Relaxed surfaces of NaTiO2 (R-3m)

Miller indices refer to the conventional cell with roughly a = 3.0 Å, c = 16.2 Å. A slab's termination, or an adsorbate's site, needn't be the most stable one. Unless it was free, the lattice is the bulk crystal's, which may come from another functional.

A (0001) slab (4 Na, 8 O and 4 Ti atoms), relaxed in RPBE:
16
Lattice="3.0652 0 0 0 5.3091 0 0 0 25.958" pbc="T T F"
Na 0 0.033 7.453
O 1.533 4.462 9.101
O 0 1.73 9.162
Ti 0 3.517 10.135
Ti 1.533 0.904 10.215
O 1.533 2.664 11.325
O 0 5.3 11.327
Na 0 1.77 12.979
Na 1.533 4.424 12.979
O 1.533 0.876 14.633
O 0 3.549 14.631
Ti 1.533 2.635 15.743
Ti 0 0.023 15.823
O 0 1.809 16.796
O 1.533 4.386 16.857
Na 0 3.507 18.505

A (0001) slab with H added as an adsorbate (1 H, 8 Na, 16 O and 8 Ti atoms, net moment 0.4 μB), relaxed in RPBE with the first 18 atoms held:
33
Lattice="3.0652 5.3091 0 -3.0652 5.3091 0 0 0 25.958" pbc="T T F"
Na 0 0.033 6.203
Na 0 5.342 6.203
O 0 1.73 7.912
O -1.533 4.462 7.851
O 1.533 4.462 7.851
O 0 7.04 7.912
Ti 0 3.517 8.885
Ti 0 8.826 8.885
Ti -1.533 6.214 8.965
Ti 1.533 6.214 8.965
O -1.533 2.664 10.075
O 1.533 2.664 10.075
O 0 5.3 10.077
O 0 10.609 10.077
Na 0 1.77 11.729
Na -1.533 4.424 11.729
Na 1.533 4.424 11.729
Na 0 7.079 11.729
O -0.004 3.548 13.377
O -1.533 6.183 13.381
O 1.532 6.187 13.384
O 0.003 8.857 13.377
Ti 1.532 7.949 14.504
Ti -1.534 7.952 14.492
Ti 0.004 0.021 14.575
Ti -0.006 5.33 14.577
O -0.003 1.808 15.524
O 1.532 4.396 15.547
O 0.001 7.118 15.524
O -1.534 4.379 15.604
Na 0.057 3.471 17.385
Na -0.059 8.783 17.382
H 1.533 3.321 18.79
